Relaxed structures: F-43m HfPdSn(100) on Pm-3m SrZrO3(100)

4 cells of HfPdSn(100) on 5 of SrZrO3(100), with [01-1] along [012]; the film is strained by +3.9% and +3.9% in the plane and −3.1% along its normal. The learned potential PET-MAD placed the film on the substrate, for up to three pairs of terminations. DFT then relaxed up to 6 Å on each side of the interface, with the rest of the substrate held and the rest of the film rigid, and the same atoms of each slab alone.

The interface (28 Hf, 75 O, 28 Pd, 28 Sn, 25 Sr and 25 Zr atoms), relaxed in r2SCAN+rVV10:
209
Lattice="4.1398 8.2797 0 -8.2797 4.1398 0 0 0 56" pbc="T T F"
O -2.088 2.053 7.596
O -6.228 6.193 7.596
O -2.088 6.193 7.596
O 2.052 6.193 7.596
O -2.088 10.333 7.596
Sr -8.268 4.151 7.907
Sr -4.128 4.151 7.907
Sr 0.012 4.151 7.907
Sr -4.128 8.29 7.907
Sr 0.012 8.29 7.907
Zr -2.071 2.069 9.621
Zr -6.21 6.209 9.621
Zr -2.071 6.209 9.621
Zr 2.069 6.209 9.621
Zr -2.071 10.349 9.621
O -0.002 2.063 9.678
O -6.213 4.137 9.678
O -2.073 4.137 9.678
O 2.067 4.137 9.678
O -4.142 6.203 9.678
O -0.003 6.203 9.678
O -2.073 8.277 9.678
O 2.067 8.277 9.678
O -4.142 10.342 9.678
O -0.002 10.342 9.678
O -2.07 2.069 11.753
Sr -4.14 4.137 11.814
Sr 0 4.137 11.814
O -6.21 6.209 11.753
O -2.07 6.209 11.753
O 2.069 6.209 11.753
Sr -4.14 8.277 11.814
Sr 0 8.277 11.814
O -2.07 10.348 11.753
Sr -4.14 12.417 11.814
O -4.14 2.07 13.809
Zr -2.07 2.07 13.809
O 0 2.07 13.809
O -6.21 4.14 13.809
O -2.07 4.14 13.809
O 2.07 4.14 13.809
Zr -6.21 6.21 13.809
O -4.14 6.21 13.809
Zr -2.07 6.21 13.809
O 0 6.21 13.809
Zr 2.07 6.21 13.809
O -2.07 8.28 13.809
O 2.07 8.28 13.809
O -4.14 10.35 13.809
Zr -2.07 10.35 13.809
Sr 0 0 15.879
O -2.07 2.07 15.879
Sr -4.14 4.14 15.879
Sr 0 4.14 15.879
O -6.21 6.21 15.879
O -2.07 6.21 15.879
O 2.07 6.21 15.879
Sr -4.14 8.28 15.879
Sr 0 8.28 15.879
O -2.07 10.35 15.879
O -4.14 2.07 17.949
Zr -2.07 2.07 17.949
O 0 2.07 17.949
O -6.21 4.14 17.949
O -2.07 4.14 17.949
O 2.07 4.14 17.949
Zr -6.21 6.21 17.949
O -4.14 6.21 17.949
Zr -2.07 6.21 17.949
O 0 6.21 17.949
Zr 2.07 6.21 17.949
O -2.07 8.28 17.949
O 2.07 8.28 17.949
O -4.14 10.35 17.949
Zr -2.07 10.35 17.949
Sr 0 0 20.019
O -2.07 2.07 20.019
Sr -4.14 4.14 20.019
Sr 0 4.14 20.019
O -6.21 6.21 20.019
O -2.07 6.21 20.019
O 2.07 6.21 20.019
Sr -4.14 8.28 20.019
Sr 0 8.28 20.019
O -2.07 10.35 20.019
O -1.886 4.113 21.832
O 1.877 4.167 21.829
O -4.131 10.405 21.908
O -0.011 10.294 21.963
Zr -2.089 2.082 22.1
O -6.122 4.164 22.148
Zr -6.233 6.235 22.064
O -4.135 6.216 22.068
Zr -2.036 6.19 22.061
Zr 2.099 6.194 22.096
O -2.136 8.259 22.143
Zr -2.074 10.352 22.102
O -0.023 1.926 22.215
O 0.031 6.358 22.21
O 2.074 8.279 22.318
Sr 0.005 4.136 23.934
Sr -4.208 4.24 23.996
O -2.091 5.669 24.05
Sr -4.029 8.204 24.009
O -6.169 6.76 24.052
O -2.487 2.465 24.212
O 2.511 5.82 24.205
Sr 0.069 8.393 24.154
O -2.175 10.346 24.173
Sr -4.178 12.283 24.166
O -0.033 2.114 25.595
O -4.124 6.221 25.583
O 0.058 6.151 25.581
O 2.075 8.273 25.631
O -6.165 4.133 25.661
O -2.041 8.288 25.668
Zr -6.213 6.114 25.954
Zr -2.036 6.309 25.958
Zr -1.936 2.197 26.184
Zr 1.956 6.089 26.179
Zr -2.067 10.353 26.292
O -2.054 4.308 26.805
O -6.203 8.111 26.812
O -0.029 10.068 26.816
O -4.097 10.652 26.814
Pd 2.075 8.283 27.843
Pd -4.126 6.216 27.915
Hf -1.974 4.878 28.848
Hf -6.292 7.549 28.849
Hf -0.061 9.475 28.845
Hf -4.062 11.24 28.847
Sn -5.365 4.127 28.974
Sn -2.9 8.311 28.974
Sn -0.893 2.077 29.084
Sn 0.9 6.209 29.079
Pd -3.149 3.096 30.485
Pd -5.119 9.336 30.483
Pd -7.238 5.184 30.596
Pd -1.028 7.251 30.595
Sn -2.08 5.175 32.013
Sn -6.187 7.26 32.014
Sn 0.003 9.312 32.029
Sn -4.131 11.402 32.029
Hf -1.05 2.09 32.08
Hf -5.176 4.14 32.054
Hf 1.062 6.204 32.078
Hf -3.092 8.294 32.053
Pd 0.006 4.147 33.57
Pd -4.134 6.217 33.57
Pd 2.076 8.287 33.57
Pd -2.064 10.357 33.57
Sn -1.029 2.077 35.096
Sn -5.169 4.147 35.096
Hf -2.064 5.182 35.096
Sn 1.041 6.217 35.096
Hf -6.204 7.252 35.096
Sn -3.099 8.287 35.096
Hf 0.006 9.322 35.096
Hf -4.134 11.392 35.096
Pd -3.099 3.112 36.622
Pd -7.239 5.182 36.622
Pd -1.029 7.252 36.622
Pd -5.169 9.322 36.622
Hf -1.029 2.077 38.148
Hf -5.169 4.147 38.148
Sn -2.064 5.182 38.148
Hf 1.041 6.217 38.148
Sn -6.204 7.252 38.148
Hf -3.099 8.287 38.148
Sn 0.006 9.322 38.148
Sn -4.134 11.392 38.148
Pd 0.006 4.147 39.675
Pd -4.134 6.217 39.675
Pd 2.076 8.287 39.675
Pd -2.064 10.357 39.675
Sn -1.029 2.077 41.201
Sn -5.169 4.147 41.201
Hf -2.064 5.182 41.201
Sn 1.041 6.217 41.201
Hf -6.204 7.252 41.201
Sn -3.099 8.287 41.201
Hf 0.006 9.322 41.201
Hf -4.134 11.392 41.201
Pd -3.099 3.112 42.727
Pd -7.239 5.182 42.727
Pd -1.029 7.252 42.727
Pd -5.169 9.322 42.727
Sn -2.063 5.188 44.224
Sn -6.206 7.249 44.223
Sn 0.003 9.319 44.223
Sn -4.133 11.398 44.224
Hf -1.036 2.08 44.259
Hf -5.165 4.145 44.259
Hf 1.045 6.215 44.259
Hf -3.106 8.29 44.259
Pd 0.003 4.149 45.739
Pd -4.137 6.218 45.739
Pd 2.072 8.288 45.739
Pd -2.067 10.359 45.739
Hf -2.083 5.143 47.194
Hf -6.189 7.288 47.191
Hf 0.02 9.358 47.191
Hf -4.153 11.352 47.194
Sn -1.196 2.159 47.447
Sn -4.993 4.059 47.447
Sn 1.216 6.129 47.447
Sn -3.266 8.369 47.447
Pd -7.236 5.18 48.408
Pd -1.026 7.25 48.408

The strained slab of F-43m HfPdSn(100) alone (28 Hf, 28 Pd and 28 Sn atoms), relaxed in r2SCAN+rVV10:
84
Lattice="4.1398 8.2797 0 -8.2797 4.1398 0 0 0 33.6" pbc="T T F"
Pd -4.133 6.219 6.523
Pd 2.075 8.288 6.523
Sn -0.948 2.24 7.508
Sn -5.249 3.988 7.509
Sn 0.96 6.057 7.509
Sn -3.018 8.451 7.508
Hf -2.03 5.167 7.746
Hf -6.237 7.271 7.746
Hf -0.029 9.342 7.746
Hf -4.101 11.379 7.746
Pd -3.099 3.114 9.222
Pd -7.239 5.184 9.222
Pd -1.029 7.254 9.222
Pd -5.168 9.324 9.221
Hf -1.027 2.084 10.681
Hf -5.171 4.145 10.681
Sn -2.069 5.187 10.722
Hf 1.039 6.215 10.681
Sn -6.199 7.252 10.722
Hf -3.096 8.294 10.681
Sn 0.01 9.322 10.722
Sn -4.138 11.396 10.722
Pd 0.006 4.15 12.22
Pd -4.134 6.22 12.22
Pd 2.076 8.29 12.22
Pd -2.064 10.36 12.22
Sn -1.029 2.08 13.746
Sn -5.169 4.15 13.746
Hf -2.064 5.185 13.746
Sn 1.041 6.22 13.746
Hf -6.204 7.255 13.746
Sn -3.099 8.29 13.746
Hf 0.006 9.325 13.746
Hf -4.134 11.395 13.746
Pd -3.099 3.115 15.272
Pd -7.239 5.185 15.272
Pd -1.029 7.255 15.272
Pd -5.169 9.325 15.272
Hf -1.029 2.08 16.799
Hf -5.169 4.15 16.799
Sn -2.064 5.185 16.799
Hf 1.041 6.22 16.799
Sn -6.204 7.255 16.799
Hf -3.099 8.29 16.799
Sn 0.006 9.325 16.799
Sn -4.134 11.395 16.799
Pd 0.006 4.15 18.325
Pd -4.134 6.22 18.325
Pd 2.076 8.29 18.325
Pd -2.064 10.36 18.325
Sn -1.029 2.08 19.851
Sn -5.169 4.15 19.851
Hf -2.064 5.185 19.851
Sn 1.041 6.22 19.851
Hf -6.204 7.255 19.851
Sn -3.099 8.29 19.851
Hf 0.006 9.325 19.851
Hf -4.134 11.395 19.851
Pd -3.099 3.115 21.377
Pd -7.239 5.185 21.377
Pd -1.029 7.255 21.377
Pd -5.169 9.325 21.377
Hf -1.035 2.083 22.91
Hf -5.164 4.148 22.909
Sn -2.063 5.191 22.875
Hf 1.045 6.218 22.909
Sn -6.206 7.252 22.873
Hf -3.105 8.293 22.91
Sn 0.003 9.322 22.873
Sn -4.132 11.4 22.875
Pd 0.003 4.152 24.389
Pd -4.137 6.221 24.389
Pd 2.072 8.291 24.389
Pd -2.067 10.361 24.389
Hf -2.083 5.145 25.844
Hf -6.189 7.291 25.841
Hf 0.021 9.361 25.841
Hf -4.153 11.355 25.844
Sn -1.196 2.162 26.098
Sn -4.993 4.062 26.098
Sn 1.217 6.132 26.098
Sn -3.266 8.372 26.098
Pd -7.235 5.182 27.058
Pd -1.026 7.252 27.058

The interface (28 Hf, 75 O, 28 Pd, 28 Sn, 25 Sr and 25 Zr atoms), relaxed in r2SCAN+rVV10:
209
Lattice="4.1398 8.2797 0 -8.2797 4.1398 0 0 0 53.76" pbc="T T F"
Zr -2.072 2.065 6.556
O 0.002 2.064 6.57
O -6.204 4.136 6.569
O -2.064 4.136 6.569
Zr -6.212 6.205 6.556
O -4.138 6.204 6.57
Zr -2.072 6.205 6.556
O 0.002 6.204 6.57
Zr 2.068 6.205 6.556
O -6.204 8.276 6.569
O -2.064 8.276 6.569
O 2.075 8.276 6.569
O -4.138 10.344 6.57
Zr -2.072 10.345 6.556
O 0.002 10.344 6.57
Sr -4.148 4.134 8.39
Sr -0.008 4.134 8.39
Sr -4.148 8.274 8.39
Sr -0.008 8.274 8.39
Sr 4.132 8.274 8.39
O -2.065 2.068 8.51
O -6.205 6.208 8.51
O -2.065 6.208 8.51
O 2.075 6.208 8.51
O -2.065 10.348 8.51
O -4.136 2.07 10.596
Zr -2.069 2.069 10.601
O 0.004 2.07 10.596
O -6.196 4.139 10.598
O -2.056 4.139 10.598
Zr -6.209 6.209 10.601
O -4.136 6.21 10.596
Zr -2.069 6.209 10.601
O 0.004 6.21 10.596
Zr 2.071 6.209 10.601
O -6.196 8.279 10.598
O -2.056 8.279 10.598
O 2.084 8.279 10.598
O -4.136 10.35 10.596
Zr -2.069 10.349 10.601
Sr 0 0 12.647
O -2.07 2.07 12.647
Sr -4.14 4.14 12.647
Sr 0 4.14 12.647
O -6.21 6.21 12.647
O -2.07 6.21 12.647
O 2.07 6.21 12.647
Sr -4.14 8.28 12.647
Sr 0 8.28 12.647
O -2.07 10.35 12.647
O -4.14 2.07 14.717
Zr -2.07 2.07 14.717
O 0 2.07 14.717
O -6.21 4.14 14.717
O -2.07 4.14 14.717
O 2.07 4.14 14.717
Zr -6.21 6.21 14.717
O -4.14 6.21 14.717
Zr -2.07 6.21 14.717
O 0 6.21 14.717
Zr 2.07 6.21 14.717
O -2.07 8.28 14.717
O 2.07 8.28 14.717
O -4.14 10.35 14.717
Zr -2.07 10.35 14.717
Sr 0 0 16.787
O -2.07 2.07 16.787
Sr -4.14 4.14 16.787
Sr 0 4.14 16.787
O -6.21 6.21 16.787
O -2.07 6.21 16.787
O 2.07 6.21 16.787
Sr -4.14 8.28 16.787
Sr 0 8.28 16.787
O -2.07 10.35 16.787
O -4.14 2.07 18.857
Zr -2.07 2.07 18.857
O 0 2.07 18.857
O -6.21 4.14 18.857
O -2.07 4.14 18.857
O 2.07 4.14 18.857
Zr -6.21 6.21 18.857
O -4.14 6.21 18.857
Zr -2.07 6.21 18.857
O 0 6.21 18.857
Zr 2.07 6.21 18.857
O -2.07 8.28 18.857
O 2.07 8.28 18.857
O -4.14 10.35 18.857
Zr -2.07 10.35 18.857
Sr 0.045 4.141 20.769
Sr -4.122 8.308 20.81
O -1.955 2.426 20.932
Sr -4.023 4.172 20.92
O 2.194 5.97 20.881
O -2.206 10.168 20.86
Sr -4.156 12.234 20.89
O -2.315 6.181 20.985
O -6.148 6.449 21.039
Sr -0.103 8.24 20.969
O 2.105 8.312 22.389
O -6.134 4.138 22.637
O -0.039 5.948 22.573
O 0.025 10.235 22.828
Zr -2.065 2.03 22.897
Zr -2.071 10.348 22.929
Zr 1.994 6.158 22.96
O -2.012 8.23 22.987
O -4.179 10.286 22.975
Zr -6.194 6.164 23.075
Zr -2.023 6.177 23.088
O -0.005 1.996 23.214
O -2.19 4.12 23.163
O -6.212 8.217 23.438
O -4.141 6.184 23.455
Sr -0.142 4.046 24.748
O 1.76 7.083 24.659
Sr -4.202 12.135 24.786
Sr -3.89 8.3 24.867
O -2.047 10.481 24.873
Sr -4.34 3.996 24.97
Sr -0.017 8.635 24.975
O -1.381 6.392 25.205
O -2.337 2.279 25.337
O -6.475 5.34 25.42
Pd 1.66 5.916 26.538
Hf -0.967 6.546 27.263
Hf -2.15 2.426 27.353
Hf -6.65 5.194 27.41
Sn -3.781 5.947 27.746
Sn -1.85 9.4 27.715
Sn 0.547 3.817 27.81
Sn 2.888 7.976 27.812
Hf -4.798 9.008 28.052
Pd -4.557 3.28 28.231
Pd 0.555 8.872 29.098
Pd -1.637 4.727 29.19
Pd -3.456 10.982 29.344
Pd -5.755 6.917 29.432
Sn -2.609 2.655 30.692
Sn -0.519 6.837 30.653
Hf 0.428 3.757 30.83
Sn -6.697 4.777 30.781
Hf -3.628 5.793 30.795
Hf 2.623 7.89 30.785
Hf -1.443 9.91 30.776
Sn -4.607 8.959 30.905
Pd -0.506 1.659 32.313
Pd -4.646 3.729 32.313
Pd 1.564 5.799 32.313
Pd -2.576 7.869 32.313
Hf -2.576 2.694 33.839
Sn 0.529 3.729 33.839
Hf -6.716 4.764 33.839
Sn -3.611 5.799 33.839
Hf -0.506 6.834 33.839
Sn 2.599 7.869 33.839
Hf -4.646 8.903 33.839
Sn -1.541 9.938 33.839
Pd -1.541 4.764 35.365
Pd -5.681 6.834 35.365
Pd 0.529 8.903 35.365
Pd -3.611 10.973 35.365
Sn -2.576 2.694 36.891
Hf 0.529 3.729 36.891
Sn -6.716 4.764 36.891
Hf -3.611 5.799 36.891
Sn -0.506 6.834 36.891
Hf 2.599 7.869 36.891
Sn -4.646 8.903 36.891
Hf -1.541 9.938 36.891
Pd -0.506 1.659 38.417
Pd -4.646 3.729 38.417
Pd 1.564 5.799 38.417
Pd -2.576 7.869 38.417
Hf -2.576 2.694 39.944
Sn 0.529 3.729 39.944
Hf -6.716 4.764 39.944
Sn -3.611 5.799 39.944
Hf -0.506 6.834 39.944
Sn 2.599 7.869 39.944
Hf -4.646 8.903 39.944
Sn -1.541 9.938 39.944
Pd -1.541 4.764 41.47
Pd -5.681 6.834 41.47
Pd 0.529 8.903 41.47
Pd -3.611 10.973 41.47
Sn -2.575 2.699 42.967
Hf 0.533 3.727 43.001
Sn -6.718 4.76 42.966
Hf -3.618 5.801 43.002
Sn -0.509 6.83 42.966
Hf 2.592 7.871 43.002
Sn -4.645 8.909 42.967
Hf -1.537 9.937 43.001
Pd -0.509 1.66 44.481
Pd -4.649 3.729 44.482
Pd 1.56 5.8 44.482
Pd -2.579 7.87 44.481
Hf -2.595 2.654 45.937
Hf -6.701 4.8 45.934
Hf -0.492 6.87 45.934
Hf -4.665 8.864 45.937
Sn 0.704 3.641 46.19
Sn -3.778 5.881 46.19
Sn 2.432 7.951 46.19
Sn -1.366 9.851 46.19
Pd -1.538 4.761 47.151
Pd -3.608 10.971 47.151
